Relaxed structures from a DFT study of the aqueous cleavage of the Si-O bond of Si(OH)-O at a corner of the cube Si8O12, whose other corners bear H (a cluster model of SiO2) by HF2⁻; 3 further explicit waters

They can include metastable forms and fragments. Learned potentials proposed many of the starting structures.

The reactants' complex (2 F, 15 H, 16 O and 8 Si atoms, charge -1, singlet), relaxed in B3LYP-D4 in a continuum of water:
41
pbc="F F F"
O 2.19 1.642 -1.904
Si 1.512 0.514 -0.983
O 2.652 -0.592 -0.63
Si 3.041 -2.044 -0.004
O 2.854 -1.993 1.616
Si 1.927 -1.594 2.898
O 0.653 -2.612 2.968
Si -0.565 -3.383 2.208
O 0.01 -4.073 0.845
Si 0.542 -3.821 -0.677
O 2.038 -3.175 -0.618
O -0.464 -2.772 -1.417
Si -0.99 -1.251 -1.662
O -1.934 -0.798 -0.397
Si -2.108 -0.822 1.234
O -1.711 -2.297 1.797
O -1.108 0.288 1.88
Si 0.382 0.954 1.921
O 1.381 -0.07 2.71
O 0.922 1.148 0.398
O 0.284 -0.243 -1.747
F 0.397 4.644 0.009
F 0.89 3.829 -2.112
O -2.926 1.988 -1.167
O -2.019 3.578 0.936
O -1.218 2.625 -3.205
H 1.716 2.518 -2.016
H 4.424 -2.378 -0.333
H 2.71 -1.696 4.127
H -1.134 -4.405 3.081
H 0.574 -5.085 -1.408
H -1.772 -1.18 -2.893
H -3.493 -0.509 1.573
H 0.347 2.233 2.62
H 0.621 4.283 -0.936
H -2.746 1.055 -0.971
H -0.448 3.12 -2.83
H -1.162 3.93 0.63
H -2.327 2.998 0.203
H -2.314 2.21 -1.913
H -1.63 3.237 -3.832

The products' complex (2 F, 15 H, 16 O and 8 Si atoms, charge -1, singlet), relaxed in B3LYP-D4 in a continuum of water:
41
pbc="F F F"
O 0.742 0.753 3.024
Si 0.916 1.545 1.645
O 1.511 0.632 0.445
Si 2.317 0.534 -0.971
O 1.834 1.77 -1.923
Si 0.581 2.592 -2.568
O -0.273 1.596 -3.535
Si -1.075 0.185 -3.707
O -0.043 -1.046 -3.436
Si 0.888 -1.891 -2.395
O 1.945 -0.877 -1.681
O -0.057 -2.58 -1.263
Si -1.084 -2.316 -0.017
O -1.797 -0.857 -0.206
Si -2.719 0.188 -1.042
O -2.287 0.127 -2.617
O -2.446 1.689 -0.47
Si -1.35 2.83 -0.084
O -0.383 3.12 -1.363
O -0.44 2.283 1.157
O -0.217 -2.332 1.354
F 2.003 2.695 1.935
F -0.98 -0.979 3.306
O 3.129 -0.789 3.487
O -3.325 0.147 2.748
O 2.541 -2.508 1.363
H 0.01 0.042 3.159
H 3.761 0.614 -0.762
H 1.078 3.728 -3.34
H -1.619 0.089 -5.058
H 1.616 -2.928 -3.122
H -2.105 -3.371 -0.043
H -4.143 -0.122 -0.921
H -2.038 4.056 0.31
H -0.542 -1.815 2.169
H 2.974 -1.421 2.749
H 2.332 -0.225 3.47
H -3.119 1.007 2.355
H -2.445 -0.257 2.943
H 2.754 -3.432 1.558
H 1.556 -2.475 1.345

An intermediate (2 F, 15 H, 16 O and 8 Si atoms, charge -1, singlet), relaxed in B3LYP-D4 in a continuum of water:
41
pbc="F F F"
O -0.03 -1.325 -2.61
Si 0.196 -0.226 -1.324
O 1.353 0.712 -2.056
Si 2.094 2.07 -1.528
O 2.988 1.777 -0.188
Si 2.946 1.327 1.38
O 2.061 2.391 2.245
Si 0.599 3.061 2.499
O 0.111 3.862 1.167
Si -0.276 3.777 -0.416
O 1.012 3.275 -1.283
O -1.587 2.825 -0.617
Si -2.2 1.319 -0.429
O -2.216 0.859 1.143
Si -1.289 0.561 2.454
O -0.485 1.911 2.893
O -0.24 -0.668 2.217
Si 1.074 -1.169 1.38
O 2.361 -0.182 1.59
O 0.722 -1.357 -0.211
O -1.396 0.236 -1.348
F 0.352 1.003 0.13
F -0.754 -5.179 -1.946
O -1.946 -3.121 -2.068
O -2.819 -2.631 0.461
O 1.622 -3.897 -1.181
H 0.758 -1.821 -2.872
H 3.014 2.517 -2.575
H 4.318 1.349 1.889
H 0.702 4.009 3.607
H -0.627 5.121 -0.875
H -3.591 1.353 -0.885
H -2.18 0.178 3.55
H 1.445 -2.485 1.902
H -1.259 -2.432 -2.294
H -2.269 -2.896 -1.157
H -2.079 -2.598 1.087
H -1.3 -4.278 -1.999
H -3.287 -1.791 0.593
H 0.828 -4.4 -1.446
H 1.275 -3.036 -0.878
